Relaxed structures: P41212 SiO2(101) on R-3m YOF(0001)

2 cells of SiO2(101) on 7 of YOF(0001), with [1-1-1] along [41-50]; the film is strained by +2.6% and +1.1% in the plane and +0.4% along its normal. The learned potential PET-MAD placed the film on the substrate, for up to three pairs of terminations. DFT then relaxed up to 6 Å on each side of the interface, with the rest of the substrate held and the rest of the film rigid, and the same atoms of each slab alone.

The interface (42 F, 122 O, 40 Si and 42 Y atoms), relaxed in r2SCAN+rVV10:
246
Lattice="-1.893 9.8364 0 -7.5721 -6.5576 0 0 0 51.84" pbc="T T F"
F -7.569 -2.182 6.645
F -3.784 -2.182 6.645
F -5.677 1.097 6.645
F -1.891 1.097 6.645
F -7.569 4.375 6.645
F -3.784 4.375 6.645
F -1.891 7.654 6.645
Y -7.572 -4.372 7.708
Y -5.679 -1.093 7.708
Y -1.893 -1.093 7.708
Y -7.572 2.186 7.708
Y -3.786 2.185 7.708
Y -5.679 5.464 7.708
Y -1.893 5.464 7.708
O -5.678 -3.279 8.279
O -7.571 0 8.279
O -3.784 0 8.279
O -9.464 3.279 8.279
O -5.678 3.279 8.279
O -1.892 3.279 8.279
O -3.784 6.558 8.279
O -7.572 -4.371 9.964
O -5.678 -1.092 9.964
O -1.893 -1.092 9.964
O -7.572 2.186 9.964
O -3.785 2.186 9.964
O -5.678 5.465 9.964
O -1.893 5.465 9.964
Y -5.68 -3.278 10.526
Y -7.573 0 10.526
Y -3.787 0 10.526
Y -0.001 0.001 10.526
Y -5.68 3.279 10.526
Y -1.894 3.279 10.526
Y -3.787 6.558 10.526
F -7.572 -2.186 11.586
F -3.786 -2.186 11.586
F -5.679 1.093 11.586
F -1.893 1.093 11.586
F -7.572 4.372 11.586
F -3.786 4.372 11.586
F -1.893 7.65 11.586
F -5.679 -3.279 12.942
F -7.572 0 12.942
F -3.786 0 12.942
F 0 0 12.942
F -5.679 3.279 12.942
F -1.893 3.279 12.942
F -3.786 6.558 12.942
Y -7.572 -2.186 13.988
Y -3.786 -2.186 13.988
Y -5.679 1.093 13.988
Y -1.893 1.093 13.988
Y -7.572 4.372 13.988
Y -3.786 4.372 13.988
Y -1.893 7.65 13.988
O -7.572 -4.372 14.544
O -5.679 -1.093 14.544
O -1.893 -1.093 14.544
O -7.572 2.186 14.544
O -3.786 2.186 14.544
O -5.679 5.465 14.544
O -1.893 5.465 14.544
O -7.572 -2.186 16.261
O -3.786 -2.186 16.261
O -5.679 1.093 16.261
O -1.893 1.093 16.261
O -7.572 4.372 16.261
O -3.786 4.372 16.261
O -1.893 7.65 16.261
Y -7.572 -4.372 16.817
Y -5.679 -1.093 16.817
Y -1.893 -1.093 16.817
Y -7.572 2.186 16.817
Y -3.786 2.186 16.817
Y -5.679 5.465 16.817
Y -1.893 5.465 16.817
F -5.679 -3.279 17.863
F -7.572 0 17.863
F -3.786 0 17.863
F 0 0 17.863
F -5.679 3.279 17.863
F -1.893 3.279 17.863
F -3.786 6.558 17.863
F -7.577 -4.369 19.22
F -5.662 -1.13 19.235
F -1.884 -1.081 19.232
F -7.582 2.175 19.221
F -3.761 2.182 19.224
F -5.671 5.481 19.227
F -1.887 5.452 19.235
Y -5.682 3.257 20.221
Y -5.66 -3.277 20.291
Y -7.566 -0.028 20.26
Y -3.758 0.008 20.285
Y -9.459 3.273 20.263
Y -1.894 3.291 20.312
Y -3.762 6.542 20.31
O -5.66 1.055 20.781
O -7.576 4.381 20.808
O -3.8 4.364 20.831
O -1.894 7.637 20.85
O -7.574 -2.23 20.868
O -3.728 -2.176 20.879
O -1.865 1.126 20.872
O -5.699 3.218 22.405
O -5.618 -3.265 22.544
O -7.551 -0.032 22.455
O -9.444 3.264 22.5
O -3.743 0.052 22.553
O -3.729 6.483 22.639
O -1.962 3.335 22.657
Y -7.525 -2.177 23.141
Y -3.741 -2.153 23.117
Y -5.694 1.07 23.06
Y -1.817 1.08 23.11
Y -7.573 4.344 23.056
Y -3.929 4.296 23.095
Y -1.826 7.645 23.129
F -7.476 2.13 24.044
F -7.56 -4.33 24.069
F -5.61 -1.073 24.149
F -1.814 -1.01 24.088
F -5.792 5.167 24.148
O -4.214 2.311 24.541
O -1.245 5.809 24.701
F -4.845 6.974 25.351
F -9.007 3.408 25.481
Si -3.956 2.287 26.114
Si -8.246 -0.763 26.188
O -7.25 -2.066 26.349
O -2.697 1.242 26.326
O -7.383 0.538 26.634
O -3.497 3.772 26.616
O -6.12 -4.4 26.732
Si -3.117 -2.552 26.902
Si -8.609 3.961 26.914
O -2.183 -1.274 27.112
O -5.176 1.816 27.083
Si -6.186 -2.868 27.247
O -4.676 -2.259 27.151
O -1.869 5.721 27.289
Si -2.079 0.295 27.47
O -7.485 3.021 27.542
Si -6.69 1.607 27.61
O -0.523 0.663 27.745
Si -3.218 4.949 27.678
O -4.471 6 27.699
O -6.653 -2.83 28.788
O -2.897 0.506 28.836
O -6.744 1.158 29.171
O -3.035 4.384 29.175
Si -6.155 -3.065 30.304
Si -2.368 0.219 30.33
O -5.344 -4.464 30.368
O -1.563 -1.186 30.371
O -5.195 -1.839 30.731
Si -7.288 1.309 30.705
O -1.409 1.44 30.731
Si -3.502 4.587 30.705
O -8.786 0.72 30.825
O -5 3.998 30.825
O -7.322 2.855 31.173
O -3.536 6.134 31.173
O -7.446 -3.064 31.268
O -3.66 0.214 31.268
Si -6.524 4.253 31.294
Si -2.738 7.532 31.294
O -6.283 0.442 31.631
O -2.497 3.721 31.631
Si -5.011 -0.558 31.697
Si -1.225 2.721 31.697
O -6.581 4.774 32.818
O -2.795 8.053 32.818
O -4.832 -1.071 33.214
O -1.046 2.207 33.214
Si -6.098 4.523 34.334
Si -2.312 7.802 34.334
O -5.288 3.122 34.399
O -1.503 6.401 34.399
Si -5.34 -0.941 34.737
Si -1.554 2.338 34.737
O -8.926 2.469 34.764
O -5.14 5.748 34.764
O -6.838 -1.53 34.857
O -3.052 1.749 34.857
O -5.374 0.605 35.205
O -1.588 3.884 35.205
Si -8.362 -1.275 35.326
Si -4.576 2.004 35.326
O -7.391 4.522 35.3
O -3.605 7.801 35.3
O -4.335 -1.807 35.663
O -0.549 1.472 35.663
Si -8.742 3.75 35.729
Si -4.956 7.029 35.729
O -8.419 -0.754 36.85
O -4.633 2.525 36.85
O -8.563 3.237 37.246
O -4.777 6.515 37.246
O -7.126 -2.407 38.432
Si -7.936 -1.005 38.366
O -3.34 0.872 38.432
Si -4.149 2.273 38.366
O -6.978 0.22 38.796
Si -9.071 3.367 38.77
O -3.192 3.499 38.796
Si -5.285 6.646 38.77
O -4.89 -3.779 38.889
O -1.104 -0.501 38.889
O -7.212 -4.923 39.237
O -3.426 -1.644 39.237
O -5.443 2.273 39.333
O -1.657 5.552 39.333
Si -6.414 -3.525 39.358
Si -2.628 -0.246 39.358
O -8.068 2.507 39.711
O -4.282 5.785 39.711
Si -6.797 1.503 39.751
Si -3.011 4.781 39.751
O -6.45 -3.03 40.878
O -2.664 0.249 40.878
O -6.661 1.047 41.3
O -2.875 4.325 41.3
Si -6.042 -2.846 42.419
Si -2.256 0.432 42.419
O -5.179 -1.519 42.563
O -1.393 1.76 42.563
O -5.033 -4.181 42.739
O -1.247 -0.902 42.739
Si -6.995 1.301 42.843
Si -3.209 4.58 42.843
Si -6.302 4.27 43.008
Si -2.516 7.549 43.008
O -8.543 0.792 43.126
O -7.15 2.953 43.062
O -4.757 4.07 43.126
O -3.364 6.231 43.062
O -7.313 -2.929 43.349
O -3.527 0.35 43.349
Si -4.801 -0.559 43.889
O -6.019 0.621 43.861
Si -1.015 2.72 43.889
O -2.233 3.9 43.861
O -4.603 -1.363 45.18
O -0.817 1.916 45.18

The strained slab of P41212 SiO2(101) alone (80 O and 40 Si atoms), relaxed in r2SCAN+rVV10:
120
Lattice="-1.893 9.8364 0 -7.5721 -6.5576 0 0 0 33.6" pbc="T T F"
O -5.054 2.909 6.891
O -1.25 6.204 6.89
O -6.96 -2.146 8.025
O -3.186 1.128 8.028
Si -7.92 -0.737 8.058
Si -4.143 2.541 8.057
O -5.966 -4.55 8.579
O -2.177 -1.27 8.58
O -6.731 0.31 8.567
O -2.948 3.585 8.564
Si -8.568 3.924 8.836
Si -4.776 7.201 8.835
O -4.439 -2.566 8.934
O -0.658 0.721 8.933
Si -6.05 -2.955 9.007
Si -2.268 0.325 9.007
O -7.759 2.666 9.198
O -3.964 5.945 9.194
Si -6.492 1.571 9.486
O -5.056 2.26 9.456
Si -2.703 4.845 9.484
O -1.264 5.528 9.451
O -6.501 -2.903 10.556
O -2.718 0.375 10.557
O -6.748 1.146 11.022
O -2.962 4.425 11.021
Si -6.105 -3.092 12.114
Si -2.319 0.186 12.114
O -5.307 -4.502 12.183
O -1.521 -1.223 12.183
O -5.147 -1.868 12.55
Si -7.24 1.279 12.523
O -1.361 1.411 12.55
Si -3.454 4.558 12.523
O -8.738 0.69 12.643
O -4.952 3.969 12.643
O -7.274 2.825 12.991
O -3.488 6.104 12.991
O -7.398 -3.094 13.086
O -3.612 0.185 13.086
Si -6.476 4.224 13.112
Si -2.69 7.503 13.112
O -6.235 0.413 13.449
O -2.449 3.692 13.449
Si -4.963 -0.587 13.515
Si -1.177 2.692 13.515
O -6.533 4.745 14.636
O -2.747 8.024 14.636
O -4.784 -1.101 15.032
O -0.998 2.178 15.032
O -5.24 3.092 16.218
Si -6.05 4.493 16.152
O -1.455 6.371 16.218
Si -2.264 7.772 16.152
Si -5.292 -0.97 16.556
Si -1.506 2.308 16.556
O -8.878 2.44 16.582
O -5.092 5.719 16.582
O -6.79 -1.559 16.675
O -3.004 1.719 16.675
O -5.326 0.576 17.023
O -1.54 3.855 17.023
Si -8.314 -1.304 17.144
Si -4.528 1.974 17.144
O -7.343 4.493 17.119
O -3.557 7.772 17.119
O -4.287 -1.837 17.481
O -0.501 1.442 17.481
Si -8.694 3.721 17.548
Si -4.908 7 17.548
O -8.371 -0.783 18.668
O -4.585 2.495 18.668
O -8.515 3.207 19.064
O -4.729 6.486 19.064
O -7.078 -2.436 20.25
Si -7.888 -1.035 20.184
O -3.292 0.843 20.25
Si -4.101 2.244 20.184
O -6.93 0.191 20.614
Si -9.023 3.338 20.588
O -3.144 3.469 20.614
Si -5.237 6.616 20.588
O -4.842 -3.809 20.707
O -1.056 -0.53 20.707
O -7.164 -4.952 21.055
O -3.378 -1.674 21.055
Si -6.366 -3.554 21.177
Si -2.58 -0.275 21.177
O -5.395 2.244 21.151
O -1.609 5.522 21.151
O -8.02 2.477 21.529
O -4.234 5.756 21.529
Si -6.749 1.473 21.569
Si -2.963 4.752 21.569
O -6.402 -3.06 22.696
O -2.616 0.219 22.696
O -6.613 1.017 23.119
O -2.827 4.296 23.119
Si -5.994 -2.876 24.238
Si -2.208 0.403 24.238
O -5.131 -1.548 24.382
O -1.345 1.731 24.382
O -4.985 -4.21 24.557
O -1.199 -0.931 24.557
Si -6.947 1.271 24.662
Si -3.161 4.55 24.662
Si -6.254 4.241 24.826
Si -2.468 7.52 24.826
O -8.495 0.762 24.944
O -7.102 2.923 24.881
O -4.709 4.041 24.944
O -3.316 6.202 24.881
O -7.265 -2.958 25.168
O -3.479 0.321 25.168
Si -4.753 -0.588 25.707
O -5.971 0.591 25.679
Si -0.967 2.691 25.707
O -2.185 3.87 25.679
O -4.555 -1.393 26.999
O -0.769 1.886 26.999
